Relaxed surfaces of AgCaAsO4 (Cmcm)

Miller indices refer to the conventional cell with roughly a = 5.9 Å, b = 9.5 Å, c = 7.2 Å. A slab's termination, or an adsorbate's site, needn't be the most stable one. Unless it was free, the lattice is the bulk crystal's, which may come from another functional.

A (010) slab (4 Ag, 4 As, 4 Ca and 16 O atoms), relaxed in r2SCAN:
28
Lattice="5.834 0 0 0 7.0674 0 0 0 24.5941" pbc="T T F"
O 0 3.893 7.671
O 0 6.708 7.671
Ag 0 1.767 7.861
As 0 5.301 8.56
O 1.389 5.301 9.609
O 4.445 5.301 9.609
Ca 2.917 3.592 10.073
Ca 2.917 7.009 10.073
O 1.399 1.767 10.3
O 4.435 1.767 10.3
As 0 1.767 11.274
Ag 0 5.301 11.692
O 0 0.422 12.29
O 0 3.112 12.29
O 2.917 3.955 12.305
O 2.917 6.646 12.305
Ag 2.917 1.767 12.902
As 2.917 5.301 13.32
O 1.518 5.301 14.294
O 4.316 5.301 14.294
Ca 0 0.059 14.521
Ca 0 3.475 14.521
O 1.528 1.767 14.985
O 4.305 1.767 14.985
As 2.917 1.767 16.034
Ag 2.917 5.301 16.733
O 2.917 0.359 16.923
O 2.917 3.174 16.923

A (010) slab with H2O added as an adsorbate (4 Ag, 4 As, 4 Ca, 2 H and 17 O atoms), relaxed in r2SCAN with the first 18 atoms held:
31
Lattice="5.834 0 0 0 7.0674 0 0 0 24.5941" pbc="T T F"
O 0 3.893 6.421
O 0 6.708 6.421
Ag 0 1.767 6.611
As 0 5.301 7.31
O 1.389 5.301 8.359
O 4.445 5.301 8.359
Ca 2.917 3.592 8.823
Ca 2.917 7.009 8.823
O 1.399 1.767 9.05
O 4.435 1.767 9.05
As 0 1.767 10.024
Ag 0 5.301 10.442
O 0 0.422 11.04
O 0 3.112 11.04
O 2.917 3.955 11.055
O 2.917 6.646 11.055
Ag 2.917 1.767 11.652
As 2.917 5.301 12.07
O 1.528 5.302 13.056
O 4.302 5.304 13.057
Ca 0.006 0.033 13.27
Ca 5.828 3.483 13.318
O 4.292 1.706 13.753
O 1.533 1.763 13.773
As 2.918 1.72 14.801
Ag 2.86 5.292 15.423
O 2.875 0.345 15.736
O 2.997 3.127 15.73
O 5.648 3.871 15.669
H 4.772 3.513 15.949
H 0.493 3.517 16.257

A (010) slab with NH3 added as an adsorbate (4 Ag, 4 As, 4 Ca, 3 H, 1 N and 16 O atoms), relaxed in r2SCAN with the first 18 atoms held:
32
Lattice="5.834 0 0 0 7.0674 0 0 0 24.5941" pbc="T T F"
O 0 3.893 6.421
O 0 6.708 6.421
Ag 0 1.767 6.611
As 0 5.301 7.31
O 1.389 5.301 8.359
O 4.445 5.301 8.359
Ca 2.917 3.592 8.823
Ca 2.917 7.009 8.823
O 1.399 1.767 9.05
O 4.435 1.767 9.05
As 0 1.767 10.024
Ag 0 5.301 10.442
O 0 0.422 11.04
O 0 3.112 11.04
O 2.917 3.955 11.055
O 2.917 6.646 11.055
Ag 2.917 1.767 11.652
As 2.917 5.301 12.07
O 1.529 5.302 13.056
O 4.304 5.301 13.057
Ca 0 0.05 13.35
Ca 0 3.502 13.252
O 1.534 1.814 13.77
O 4.3 1.815 13.771
As 2.916 1.878 14.806
Ag 2.916 5.445 15.388
O 2.915 3.307 15.663
O 2.918 0.52 15.797
N 5.83 6.708 15.855
H 0.823 0.142 16.184
H 4.995 0.137 16.172
H 5.828 5.824 16.353
